Relaxed structures from a DFT study of an O vacancy near the interface of amorphous Al2O3 on amorphous InGaZnO4

They can include metastable forms and reference structures, such as a clean host or a free molecule. Learned potentials proposed many of the starting structures, and made any amorphous part.

A periodic cell (Al52Ga20In20O157Zn20, charge +1, net moment 1 μB), relaxed in HSE06:
269
Lattice="11 0 0 0 11 0 0 0 25.6374" pbc="T T T"
O 7.57 9.463 0.236
O 0.247 9.902 0.235
Ga 8.298 3.725 0.304
In 2.582 3.94 0.516
Zn 6.889 0.216 0.673
Zn 3.535 0.555 0.673
O 5.685 7.207 0.652
Ga 5.692 5.318 1.057
O 8.986 5.301 1.058
In 10.948 6.121 1.12
In 3.571 7.508 1.093
O 1.389 7.704 1.121
In 9.396 9.066 1.059
O 5.853 3.221 1.182
O 3.84 5.386 1.313
O 9.059 2.665 1.641
Zn 10.972 2.876 1.629
O 0.373 0.943 1.743
O 3.062 2.188 1.69
O 3.295 9.896 1.699
Zn 1.428 9.628 1.82
O 0.909 4.469 2.186
O 5.818 0.295 2.361
O 9.662 7.507 2.51
O 8.793 10.535 2.534
Ga 5.82 2.111 2.575
O 6.388 5.595 2.844
Zn 8.441 5.766 2.901
Ga 10.354 0.287 3.11
O 4.295 7.735 3.089
Ga 2.885 2.02 3.487
O 0.396 9.705 3.496
In 4.249 9.912 3.542
Zn 8.876 2.841 3.551
O 1.097 6.71 3.744
O 7.154 2.067 3.876
O 4.632 2.688 3.904
Ga 10.74 7.934 3.948
Zn 4.994 4.712 3.957
Ga 1.339 4.864 3.969
O 9.297 4.557 4.249
In 7.407 10.907 4.203
Zn 2.916 7.121 4.317
In 6.056 7.38 4.26
O 1.648 3 4.363
O 2.966 0.451 4.465
O 10.097 1.429 4.528
O 6.006 9.435 4.475
O 3.208 5.175 4.569
O 7.9 6.942 5.04
Zn 1.533 10.121 5.039
O 2.984 8.87 5.151
Ga 5.852 2.454 5.457
O 6.205 4.282 5.497
O 8.74 10.064 5.588
Zn 0.182 2.831 5.677
O 10.637 8.068 5.74
O 0.834 4.834 5.902
In 8.242 5.029 5.94
O 6.631 0.91 6.038
O 5.04 6.924 6.068
In 2.782 4.066 6.368
In 9.771 0.457 6.646
O 4.282 2.432 6.619
In 8.689 8.221 6.648
Zn 2.945 0.92 6.698
Zn 0.261 6.479 6.703
O 0.768 10.661 6.723
In 3.881 8.36 6.96
O 9.843 2.526 7.114
O 1.667 2.422 7.191
Zn 5.688 5.586 7.325
O 9.376 6.229 7.359
O 4.084 10.498 7.5
O 1.776 7.609 7.55
O 7.405 4.359 7.783
O 7.008 8.797 7.793
Ga 0.781 9.191 7.839
In 6.4 10.82 7.762
O 4.018 4.705 7.914
O 8.469 0.397 8.353
Ga 4.718 3.055 8.371
In 8.127 2.528 8.541
O 10.089 8.846 8.475
O 6.074 1.887 8.698
In 0.297 2.934 8.778
Zn 8.548 5.47 9.009
O 4.247 8.261 9.035
O 5.959 6.091 9.267
O 1.873 9.579 9.35
Ga 3.863 10.051 9.404
O 0.027 1.011 9.529
Zn 2.178 7.469 9.518
O 9.487 3.779 9.635
In 6.364 8.126 9.659
O 5.729 10.363 9.854
O 1.647 3.924 9.961
Ga 9.966 7.902 10.076
Zn 1.665 0.288 10.152
O 4.464 3.438 10.227
O 8.311 7.043 10.214
Ga 4.688 5.325 10.338
In 9.388 0.145 10.378
O 0.431 6.869 10.376
Zn 6.071 1.268 10.587
O 7.994 1.659 10.665
O 3.199 6.42 10.749
Ga 2.835 3.049 11.117
O 9.757 9.339 11.28
O 2.178 1.409 11.581
In 1.162 5.321 11.608
In 9.184 2.993 11.719
O 3.399 9.366 11.798
O 5.42 5.908 12.001
Zn 7.519 6.325 11.977
Ga 4.225 7.503 11.969
O 5.895 8.456 11.988
O 5.211 1.227 12.272
O 10.987 3.654 12.288
O 8.121 4.598 12.432
Zn 5.013 10.324 12.425
O 10.113 1.016 12.542
O 2.851 4.242 12.47
Ga 0.925 1.274 12.95
Ga 9.802 8.911 13.091
O 8.293 7.772 13.22
Ga 2.287 9.107 13.302
Zn 4.354 4.868 13.434
O 0.547 8.272 13.412
O 3.262 7.373 13.496
O 0.579 5.615 13.631
Ga 5.959 2.026 13.709
O 7.819 2.19 13.762
Ga 6.685 8.441 13.797
O 1.534 10.763 13.839
O 5.89 3.829 14.008
Al 0.076 3.998 14.097
Al 7.751 4.081 14.076
O 6.25 10.197 14.084
O 0.935 2.449 14.312
Al 0.641 6.981 14.647
O 9.507 9.962 14.559
In 9.309 1.069 14.761
O 9.432 3.829 14.842
O 7.457 5.597 15.048
O 3.089 9.241 15.084
O 5.73 7.615 15.233
O 4.127 5.699 15.324
Al 3.635 7.516 15.322
O 5.338 1.458 15.39
O 10.193 7.253 15.596
Al 1.921 10.454 15.601
O 1.975 6.769 15.729
Al 6.188 10.934 15.693
O 3.074 3.395 15.806
Al 5.821 5.709 15.838
O 0.682 4.256 16.013
Al 9.824 8.994 16.041
Al 1.399 2.509 16.062
Al 2.455 5.044 16.072
Al 8.634 6.503 16.062
O 7.836 0.314 16.217
O 2.238 0.992 16.296
O 8.181 8.267 16.344
O 10.505 1.875 16.425
Al 4.596 2.768 16.416
O 0.46 9.683 16.353
Al 9.792 3.562 16.662
O 5.739 4.117 16.777
O 5.526 9.751 16.803
Al 6.513 8.227 16.943
O 8.065 2.816 17.238
O 8.928 5.147 17.193
O 3.947 7.666 17.284
O 6.661 6.401 17.367
Al 7.276 4.334 17.625
O 2.727 10.17 17.704
Al 7.902 1.157 17.773
O 2.506 5.209 17.842
O 4.286 1.941 17.926
Al 4.181 9.309 17.852
O 1.526 2.581 18.04
Al 2.63 1.05 18.138
Al 0.984 9.591 18.068
Al 2.723 6.874 18.33
O 10.322 3.516 18.481
O 1.368 7.952 18.546
O 6.484 0.546 18.641
Al 1.155 4.304 18.65
O 10.19 9.103 18.552
Al 10.889 1.796 18.661
O 6.737 8.499 18.718
O 0.866 0.211 18.829
O 9.327 0.823 18.752
O 0.122 5.747 18.898
Al 9.458 5.055 19.208
Al 7.205 6.788 19.155
O 7.461 4.754 19.332
O 8.945 6.839 19.317
Al 10.697 7.445 19.27
Al 5.113 1.52 19.468
O 4.548 9.35 19.634
Al 9.483 10.308 19.65
Al 6.377 9.974 19.792
O 3.335 0.896 19.882
O 3.456 6.739 19.939
O 1.886 4.241 20.345
O 0.457 1.922 20.447
O 5.948 6.396 20.358
O 5.976 2.815 20.456
O 7.993 10.179 20.5
Al 0.974 0.2 20.718
Al 4.841 7.772 20.741
Al 6.149 4.632 20.797
O 5.566 0.364 20.875
O 9.766 4.711 20.937
O 2.07 9.763 20.855
Al 3.755 10.485 20.94
O 0.106 7.484 20.997
Al 2.949 5.481 21.062
O 10.442 10.377 21.082
Al 1.302 3.003 21.481
O 6.195 8.797 21.453
O 4.372 4.582 21.659
Al 6.59 1.675 21.814
Al 0.05 5.788 21.802
Al 1.661 8.174 21.769
O 3.609 8.229 22.013
O 1.815 6.281 22.15
Al 7.59 9.628 22.128
O 8.255 2.353 22.246
O 7.186 4.86 22.308
Al 8.874 4.202 22.391
O 0.994 0.472 22.532
O 2.684 2.459 22.516
O 0.428 3.974 22.633
O 3.862 10.939 22.754
Al 4.136 3.37 22.93
Al 10.604 10.242 22.867
O 6.993 0.117 23.001
O 9.053 9.078 22.985
O 5.6 2.393 23.134
O 9.781 5.942 23.08
Al 2.46 0.85 23.309
O 0.765 8.857 23.274
O 5.037 6.463 23.632
Al 4.148 7.927 23.642
Al 6.58 5.762 23.715
Al 5.35 10.849 23.723
Al 9.279 7.464 23.755
Al 8.69 1.718 23.858
O 9.987 0.529 24.177
O 9.313 3.534 24.202
O 7.586 7.163 24.2
O 5.37 9.144 24.239
Al 0.102 3.911 24.326
O 4.054 3.464 24.702
O 2.844 8.085 24.793
O 2.131 0.523 24.969
Al 5.714 2.646 25.027
Al 1.042 8.398 25.007
O 6.684 4.611 25.106
O 5.191 0.808 25.229
O 7.5 1.958 25.179
O 1.012 5.109 25.217
O 10.269 7.657 25.223
Al 6.551 8.22 25.186
O 0.567 2.558 25.352
Al 0.42 0.733 25.499

A periodic cell (Al52Ga20In20O158Zn20), relaxed in r2SCAN:
270
Lattice="11 0 0 0 11 0 0 0 25.6374" pbc="T T T"
Ga 8.256 3.723 0.307
O 7.561 9.462 0.273
O 0.271 9.887 0.255
In 2.542 3.924 0.444
Zn 6.826 0.217 0.63
Zn 3.563 0.523 0.71
O 5.669 7.172 0.68
In 10.885 6.111 1.029
Ga 5.655 5.268 1.078
O 8.922 5.312 1.065
In 3.541 7.495 1.141
O 1.357 7.665 1.148
In 9.404 9.072 1.118
O 5.838 3.198 1.181
O 3.795 5.351 1.355
O 3.013 2.204 1.645
O 9.029 2.656 1.614
Zn 10.934 2.836 1.649
O 3.33 9.761 1.586
O 0.365 0.922 1.739
Zn 1.465 9.605 1.859
O 0.93 4.46 2.048
O 5.61 0.296 2.19
O 9.754 7.452 2.512
Ga 5.776 2.067 2.58
O 8.844 10.433 2.681
O 6.388 5.529 2.839
Zn 8.483 5.763 2.957
Ga 10.431 0.223 3.163
O 4.266 7.709 3.156
Ga 2.829 2.029 3.452
Zn 8.814 2.806 3.532
In 4.332 9.915 3.458
O 0.497 9.651 3.565
Ga 1.603 4.878 3.693
O 7.115 1.948 3.862
O 4.583 2.668 3.894
O 1.217 6.646 3.932
Zn 5.014 4.679 4
Ga 10.826 7.874 3.965
O 2.882 0.349 4.113
In 6.111 7.352 4.14
O 9.318 4.5 4.266
O 10.079 1.49 4.398
O 1.614 3.121 4.354
O 6.118 9.438 4.45
In 7.59 10.93 4.474
Zn 3.035 7.144 4.643
O 3.234 5.156 4.656
O 7.97 6.925 4.902
Zn 1.7 10.146 5.117
O 3.208 8.935 5.314
Ga 5.739 2.379 5.517
O 6.201 4.188 5.48
Zn 0.05 2.718 5.606
O 10.612 7.965 5.736
In 8.228 5.016 5.935
O 8.929 10.191 5.878
O 5.136 6.803 5.987
O 6.585 0.887 6.14
In 2.669 3.942 6.403
O 4.17 2.343 6.593
In 8.668 8.255 6.604
O 0.665 4.623 6.704
Zn 0.159 6.437 6.808
O 0.961 10.551 6.832
In 4.561 8.555 6.902
O 1.466 2.23 7.026
O 9.667 2.444 7.075
In 9.998 0.333 7.272
Zn 2.818 0.862 7.284
Zn 5.623 5.376 7.289
O 9.186 6.347 7.398
O 1.704 7.454 7.591
O 6.774 8.818 7.647
O 7.364 4.361 7.739
O 4.172 10.492 7.72
O 3.959 4.601 7.971
Ga 0.976 9.088 7.968
In 6.328 10.945 7.993
In 8.095 2.561 8.534
Ga 4.439 2.845 8.475
In 0.252 3.295 8.511
O 10.193 8.947 8.504
O 8.346 0.314 8.632
O 6.05 1.943 8.745
Zn 8.323 5.582 9.022
O 4.255 8.079 8.973
O 3.192 1.678 9.24
O 10.816 1.156 9.292
O 6.106 6.063 9.276
Zn 2.358 6.968 9.274
O 1.95 9.811 9.408
O 9.451 3.969 9.551
Ga 3.804 9.781 9.61
In 6.409 8.133 9.655
Zn 1.566 0.639 9.863
O 1.624 4.022 9.905
O 5.652 10.214 10.027
Ga 10.059 7.978 10.105
O 8.338 7.191 10.25
O 4.682 3.49 10.383
Ga 4.861 5.311 10.397
O 0.501 6.892 10.378
In 9.358 0.293 10.578
Zn 5.981 1.897 10.716
O 7.945 1.899 10.719
O 3.302 6.342 10.769
Ga 2.849 2.956 10.894
O 9.793 9.401 11.329
O 2.046 1.416 11.54
In 9.238 3.236 11.577
In 1.256 5.326 11.619
O 3.525 9.352 11.663
Zn 7.565 6.45 12.029
Ga 4.302 7.481 11.986
O 5.481 5.918 12.083
O 5.999 8.409 12.062
Zn 5.303 10.327 12.147
O 5.228 1.231 12.302
O 0.012 3.699 12.316
O 2.858 4.101 12.39
O 10.078 1.046 12.516
O 8.117 4.697 12.459
Ga 0.902 1.303 12.912
Ga 9.862 8.967 13.13
Ga 2.358 9.169 13.201
O 8.377 7.791 13.318
Zn 4.316 4.754 13.379
O 0.603 8.31 13.394
O 3.252 7.435 13.455
O 0.686 5.624 13.673
Ga 5.971 1.999 13.754
O 7.818 2.218 13.84
O 1.564 10.785 13.774
Ga 6.752 8.476 13.861
O 5.878 3.817 14.007
Al 0.078 4.028 14.117
Al 7.742 4.09 14.075
O 6.359 10.243 14.076
O 0.803 2.4 14.349
Al 0.69 7.038 14.637
O 9.555 9.997 14.618
In 9.337 1.102 14.772
O 9.432 3.896 14.861
O 7.441 5.609 15.049
O 3.146 9.293 15.043
O 5.724 7.632 15.238
O 4.111 5.717 15.261
Al 3.653 7.559 15.29
O 5.337 1.45 15.428
Al 1.944 10.483 15.521
O 10.243 7.287 15.608
O 2.002 6.827 15.748
Al 6.227 10.94 15.695
O 3.062 3.405 15.767
Al 5.796 5.727 15.809
O 0.69 4.275 16.017
Al 2.462 5.074 16.038
Al 8.68 6.514 15.991
Al 1.389 2.521 16.067
Al 9.848 9.021 16.125
O 7.864 0.332 16.247
O 2.235 1.001 16.28
O 8.18 8.254 16.323
O 0.526 9.695 16.319
Al 4.584 2.783 16.401
O 10.498 1.904 16.504
Al 9.771 3.6 16.675
O 5.71 4.139 16.759
O 5.553 9.759 16.797
Al 6.519 8.219 16.944
O 8.043 2.867 17.246
O 8.923 5.197 17.19
O 3.96 7.692 17.274
O 6.61 6.399 17.386
Al 7.245 4.399 17.609
O 2.768 10.208 17.734
Al 7.889 1.202 17.78
O 2.518 5.225 17.818
Al 4.207 9.33 17.846
O 4.273 1.98 17.925
O 1.532 2.601 18.029
Al 1.031 9.625 18.026
Al 2.633 1.072 18.128
Al 2.722 6.898 18.3
O 10.16 9.13 18.436
O 10.319 3.551 18.483
O 1.367 7.986 18.532
O 6.468 0.568 18.633
Al 10.872 1.813 18.617
Al 1.154 4.327 18.624
O 6.748 8.521 18.716
O 0.854 0.222 18.804
O 9.305 0.855 18.769
O 0.124 5.781 18.864
Al 9.453 5.089 19.189
Al 7.198 6.808 19.159
Al 10.696 7.474 19.235
O 7.458 4.787 19.327
O 8.943 6.878 19.319
Al 5.106 1.552 19.46
O 4.553 9.365 19.637
Al 9.473 10.314 19.613
Al 6.374 9.996 19.783
O 3.321 0.932 19.886
O 3.439 6.762 19.923
O 1.87 4.248 20.324
O 0.438 1.925 20.422
O 5.986 2.834 20.438
O 5.939 6.419 20.363
O 7.992 10.184 20.491
Al 0.968 0.208 20.694
Al 4.825 7.786 20.748
Al 6.147 4.651 20.786
O 2.073 9.772 20.837
O 5.56 0.385 20.866
O 9.752 4.744 20.915
Al 3.748 10.514 20.922
Al 2.932 5.492 21.036
O 0.103 7.512 20.97
O 10.447 10.353 21.046
Al 1.284 3.005 21.458
O 6.181 8.809 21.466
O 4.36 4.594 21.62
Al 6.588 1.687 21.805
Al 0.026 5.815 21.786
Al 1.66 8.185 21.763
O 3.594 8.212 22.027
O 1.792 6.275 22.134
Al 7.586 9.632 22.12
O 8.263 2.341 22.234
O 7.187 4.863 22.297
Al 8.878 4.197 22.374
O 0.988 0.478 22.514
O 2.671 2.472 22.504
O 0.368 3.947 22.604
O 3.848 10.935 22.733
Al 10.602 10.241 22.849
Al 4.128 3.39 22.902
O 6.975 0.112 22.997
O 9.047 9.082 22.973
O 5.604 2.436 23.103
O 9.763 5.96 23.068
Al 2.454 0.857 23.307
O 0.763 8.864 23.272
O 5.014 6.423 23.625
Al 6.571 5.75 23.714
Al 4.126 7.888 23.659
Al 5.329 10.81 23.707
Al 9.25 7.473 23.754
Al 8.685 1.706 23.859
O 9.989 0.517 24.175
O 9.287 3.533 24.202
O 7.562 7.161 24.213
Al 0.075 3.887 24.305
O 5.349 9.115 24.261
O 4.047 3.489 24.672
O 2.813 8.024 24.793
O 2.145 0.523 24.97
Al 5.698 2.647 25.003
Al 1.037 8.391 25.016
O 6.658 4.584 25.09
O 0.98 5.134 25.124
O 5.152 0.822 25.161
O 7.477 1.934 25.163
O 10.241 7.676 25.215
Al 6.537 8.209 25.229
O 0.561 2.554 25.348
Al 0.437 0.715 25.512
